Relaxed point defects in Mg2CdZn2Te5 (I-4m2)

Each is one defect in a periodic cell, named by the atoms that it adds and removes. Nearby atoms may have rearranged, and its site needn't be the most stable one. Unless it was free, the lattice is the bulk crystal's, which may come from another functional.

In in place of one Mg atom (Cd10InMg19Te50Zn20, charge +1), relaxed in r2SCAN+rVV10:
100
Lattice="13.3368 -4.4456 0 -4.4456 -13.3368 0 2.2228 2.2228 -15.9224" pbc="T T T"
Te 6.677 -13.338 -14.21
Te 11.117 -13.334 -14.221
Te 2.222 -8.896 -14.212
Te 6.668 -8.891 -14.22
Te 11.119 -8.887 -14.216
Te 2.228 -4.441 -14.213
Te 6.676 -4.447 -14.222
Te 11.119 -4.443 -14.217
Te 2.219 -0.003 -14.217
Te 6.666 0.003 -14.212
Zn 4.449 -13.331 -12.761
Zn 8.907 -13.272 -12.778
Zn 4.452 -8.884 -12.763
Zn 8.894 -8.878 -12.773
Zn -0.002 -8.834 -12.78
Zn 13.34 -4.5 -12.777
Zn 0.006 -4.44 -12.773
Zn 4.456 -4.447 -12.772
Zn 8.893 -4.445 -12.762
Zn 4.436 -0.056 -12.781
Te 8.862 -15.555 -11.306
Te 0.028 -11.114 -11.304
Te 4.436 -11.11 -11.288
Te 8.878 -11.094 -11.283
Te 0.008 -6.653 -11.281
Te 4.448 -6.663 -11.295
Te 8.888 -6.666 -11.29
Te 13.328 -6.678 -11.276
Te 4.46 -2.232 -11.282
Te 8.9 -2.218 -11.291
Mg 11.11 -11.066 -9.668
Mg 2.227 -2.268 -9.667
In -2.225 -11.114 -9.643
Mg 2.262 -11.108 -9.58
Mg 6.654 -11.098 -9.623
Mg 2.237 -6.651 -9.628
Mg 6.666 -6.668 -9.628
Mg 11.097 -6.684 -9.625
Mg 6.683 -2.235 -9.622
Mg 11.072 -2.225 -9.583
Te 2.225 -13.344 -7.971
Te 6.661 -13.327 -7.974
Te 11.111 -13.313 -7.972
Te 2.224 -8.873 -7.97
Te 6.661 -8.886 -7.968
Te 11.108 -8.902 -7.958
Te 11.105 -4.459 -7.971
Te 2.22 -4.434 -7.961
Te 6.667 -4.449 -7.969
Te 2.218 -0.022 -7.97
Mg 0.041 -13.329 -6.286
Mg 4.444 -13.335 -6.298
Mg 8.843 -13.34 -6.286
Mg 0.043 -8.899 -6.284
Mg 4.449 -8.887 -6.301
Mg 8.877 -8.887 -6.306
Mg 4.45 -4.452 -6.308
Mg -0.004 -4.447 -6.306
Mg 8.88 -4.449 -6.302
Mg 13.287 -4.435 -6.286
Te 4.439 -11.112 -4.65
Te 8.892 -11.114 -4.653
Te -0.008 -6.671 -4.652
Te 0.001 -2.22 -4.658
Te 4.435 -2.223 -4.659
Te 8.886 -2.223 -4.651
Te 8.891 -15.556 -4.647
Te -0.006 -11.115 -4.645
Te 4.439 -6.667 -4.646
Te 8.883 -6.669 -4.647
Zn 6.658 -15.554 -3.173
Zn -2.226 -11.111 -3.167
Zn 2.223 -11.112 -3.167
Zn 6.661 -11.109 -3.175
Zn 11.11 -11.116 -3.171
Zn 2.219 -6.667 -3.171
Zn 6.661 -6.665 -3.171
Zn 11.107 -6.668 -3.181
Zn 2.219 -2.222 -3.173
Zn 6.662 -2.222 -3.178
Te -2.221 -13.336 -1.723
Te 2.226 -13.34 -1.723
Te 6.664 -13.333 -1.723
Te -2.222 -8.891 -1.715
Te 2.219 -8.891 -1.719
Te 6.668 -8.888 -1.721
Te 11.11 -8.889 -1.726
Te 2.221 -4.441 -1.721
Te 6.663 -4.439 -1.719
Te 11.109 -4.445 -1.729
Cd 0.004 -13.337 -0.016
Cd 4.446 -13.334 -0.008
Cd 8.886 -13.323 -0.014
Cd 0.001 -8.889 -0.003
Cd 4.446 -8.893 -0.013
Cd 8.89 -8.892 -0.012
Cd -0.005 -4.455 -0.015
Cd 4.441 -4.449 -0.007
Cd 8.888 -4.445 -0.017
Cd 13.332 -4.448 -0.022

In in place of one Mg atom (Cd10InMg19Te50Zn20, charge -1), relaxed in r2SCAN+rVV10:
100
Lattice="13.3368 -4.4456 0 -4.4456 -13.3368 0 2.2228 2.2228 -15.9224" pbc="T T T"
Cd -2.212 -11.116 -15.914
Cd 6.662 -11.141 -15.91
Cd 11.108 -6.643 -15.9
Cd 11.112 -2.225 -15.904
Te 6.702 -13.348 -14.188
Te 11.096 -13.334 -14.221
Te 2.239 -8.878 -14.234
Te 6.669 -8.89 -14.227
Te 11.111 -8.892 -14.226
Te 2.226 -4.441 -14.227
Te 6.672 -4.441 -14.219
Te 11.146 -4.433 -14.182
Te 2.214 0 -14.211
Te 6.695 -0.004 -14.223
Zn 4.47 -13.337 -12.76
Zn -0.002 -8.88 -12.789
Zn 4.452 -8.888 -12.765
Zn 8.891 -8.89 -12.762
Zn -0.001 -4.44 -12.767
Zn 4.45 -4.433 -12.765
Zn 8.904 -4.435 -12.766
Zn 4.454 0.004 -12.782
Zn 8.906 -13.476 -12.656
Zn 13.36 -4.318 -12.653
Te 0.016 -11.103 -11.389
Te 4.478 -11.106 -11.288
Te 8.891 -11.117 -11.322
Te -0.002 -6.662 -11.295
Te 4.45 -6.66 -11.299
Te 8.893 -6.663 -11.287
Te 13.333 -6.665 -11.317
Te 4.469 -2.217 -11.29
Te 8.939 -2.222 -11.285
Te 9.161 -15.563 -11.121
Mg 2.222 -11.111 -9.666
Mg 11.093 -11.039 -9.652
Mg 2.21 -2.274 -9.663
Mg 11.261 -2.21 -9.714
Mg 6.704 -11.123 -9.627
Mg 2.223 -6.671 -9.645
Mg 6.667 -6.674 -9.632
Mg 11.133 -6.619 -9.634
Mg 6.712 -2.23 -9.637
In -0.728 -11.101 -8.48
Te 2.232 -13.366 -7.981
Te 6.634 -13.351 -7.987
Te 2.239 -8.865 -7.979
Te 6.662 -8.895 -7.974
Te 11.108 -8.824 -7.973
Te 2.207 -4.476 -7.974
Te 6.644 -4.454 -7.976
Te 11.075 -4.398 -7.988
Te 10.964 -13.131 -7.904
Te 2.078 -0.185 -7.915
Mg -0.057 -13.36 -6.356
Mg 4.437 -13.349 -6.324
Mg 8.798 -13.305 -6.268
Mg 4.435 -8.875 -6.322
Mg 8.884 -8.887 -6.321
Mg -0.06 -8.849 -6.345
Mg 13.251 -4.459 -6.277
Mg -0.014 -4.431 -6.314
Mg 4.426 -4.441 -6.318
Mg 8.874 -4.431 -6.328
Te -0.019 -11.109 -4.671
Te 4.428 -11.109 -4.67
Te 4.44 -6.661 -4.65
Te 8.888 -6.659 -4.661
Te 8.88 -15.553 -4.641
Te 8.852 -11.079 -4.618
Te -0.007 -6.649 -4.639
Te -0.02 -2.234 -4.62
Te 4.449 -2.226 -4.646
Te 8.886 -2.224 -4.643
Zn 6.662 -15.562 -3.165
Zn -2.218 -11.108 -3.182
Zn 2.197 -11.115 -3.205
Zn 6.627 -11.091 -3.161
Zn 11.1 -11.107 -3.176
Zn 2.213 -6.661 -3.176
Zn 6.667 -6.662 -3.184
Zn 11.102 -6.668 -3.162
Zn 2.222 -2.218 -3.175
Zn 6.661 -2.218 -3.171
Te -2.223 -13.331 -1.723
Te 2.225 -13.33 -1.724
Te 6.649 -13.328 -1.725
Te -2.234 -8.885 -1.723
Te 2.217 -8.891 -1.741
Te 6.659 -8.869 -1.707
Te 11.095 -8.891 -1.712
Te 2.222 -4.443 -1.716
Te 6.683 -4.445 -1.723
Te 11.112 -4.446 -1.705
Cd 0 -13.336 -0.006
Cd 8.874 -13.347 -0.009
Cd 0 -8.881 -0.022
Cd 4.424 -8.887 -0.009
Cd -0.009 -4.426 -0.005
Cd 4.458 -4.443 -0.013

In in place of one Mg atom (Cd10InMg19Te50Zn20, atomic moments summing to 0.6 μB), relaxed in r2SCAN+rVV10:
100
Lattice="13.3368 -4.4456 0 -4.4456 -13.3368 0 2.2228 2.2228 -15.9224" pbc="T T T"
Cd 11.11 -11.111 -15.92
Cd 6.662 -6.667 -15.913
Cd 2.221 -2.224 -15.918
Cd 11.113 -2.224 -15.91
Cd 2.22 2.219 -15.918
Te 6.658 -13.324 -14.213
Te 11.117 -13.341 -14.207
Te 2.233 -8.88 -14.219
Te 6.67 -8.889 -14.196
Te 11.115 -8.893 -14.196
Te 11.097 -4.46 -14.21
Te 2.219 -4.445 -14.198
Te 6.664 -4.446 -14.197
Te 2.219 -0.001 -14.196
Te 6.68 -0.009 -14.216
Zn 8.885 -13.321 -12.771
Zn 0.011 -8.879 -12.769
Zn 13.32 -4.477 -12.765
Zn 4.457 -0.032 -12.769
Zn 4.445 -13.327 -12.746
Zn 4.445 -8.885 -12.747
Zn 8.892 -8.893 -12.742
Zn 0 -4.443 -12.742
Zn 4.443 -4.438 -12.743
Zn 8.885 -4.44 -12.741
Te 0.106 -11.124 -11.357
Te 8.802 -15.565 -11.349
Te 4.466 -11.107 -11.271
Te 8.9 -11.119 -11.27
Te -0.003 -6.674 -11.273
Te 4.442 -6.665 -11.273
Te 8.888 -6.667 -11.274
Te 13.334 -6.67 -11.265
Te 4.435 -2.222 -11.266
Te 8.872 -2.214 -11.275
Mg 2.252 -11.118 -9.609
Mg 6.68 -11.113 -9.607
Mg 11.116 -11.055 -9.61
Mg 2.219 -6.69 -9.613
Mg 6.666 -6.665 -9.612
Mg 11.109 -6.637 -9.613
Mg 2.217 -2.268 -9.61
Mg 6.657 -2.219 -9.61
Mg 11.09 -2.215 -9.616
In -2.216 -11.08 -9.547
Te 2.207 -13.336 -7.953
Te 6.663 -13.339 -7.954
Te 2.214 -8.906 -7.95
Te 6.666 -8.888 -7.954
Te 11.115 -8.84 -7.951
Te 6.659 -4.441 -7.955
Te 11.109 -4.421 -7.952
Te 2.213 -4.484 -7.948
Te 11.105 -13.141 -7.801
Te 2.212 -0.15 -7.841
Mg 0.017 -13.356 -6.261
Mg 4.435 -13.338 -6.299
Mg 4.444 -8.892 -6.297
Mg 8.89 -8.881 -6.297
Mg 13.298 -4.458 -6.26
Mg -0.005 -4.442 -6.289
Mg 4.439 -4.449 -6.295
Mg 8.883 -4.44 -6.296
Mg 8.842 -13.307 -6.245
Mg 0.03 -8.869 -6.25
Te 8.89 -15.556 -4.638
Te -0.01 -11.116 -4.639
Te 4.439 -11.116 -4.641
Te 8.875 -11.085 -4.615
Te 0.007 -6.652 -4.616
Te 4.443 -6.672 -4.638
Te 8.89 -6.663 -4.636
Te -0.012 -2.231 -4.618
Te 4.452 -2.24 -4.618
Te 8.89 -2.22 -4.634
Zn 6.67 -15.563 -3.165
Zn -2.226 -11.112 -3.164
Zn 2.215 -11.113 -3.171
Zn 6.657 -11.107 -3.16
Zn 11.112 -11.115 -3.166
Zn 2.226 -6.661 -3.158
Zn 6.666 -6.668 -3.167
Zn 11.109 -6.678 -3.157
Zn 2.221 -2.223 -3.164
Zn 6.671 -2.228 -3.156
Te -2.227 -13.335 -1.712
Te 2.218 -13.333 -1.717
Te 6.663 -13.336 -1.715
Te -2.225 -8.889 -1.709
Te 2.227 -8.891 -1.718
Te 6.653 -8.886 -1.709
Te 11.104 -8.9 -1.7
Te 6.677 -4.452 -1.707
Te 2.227 -4.441 -1.703
Te 11.109 -4.449 -1.709
Cd -0.002 -13.337 0.001
Cd 4.438 -13.326 0
Cd 0.005 -8.882 -0.005
Cd 8.876 -8.9 0.001
Cd 4.452 -4.454 0.001
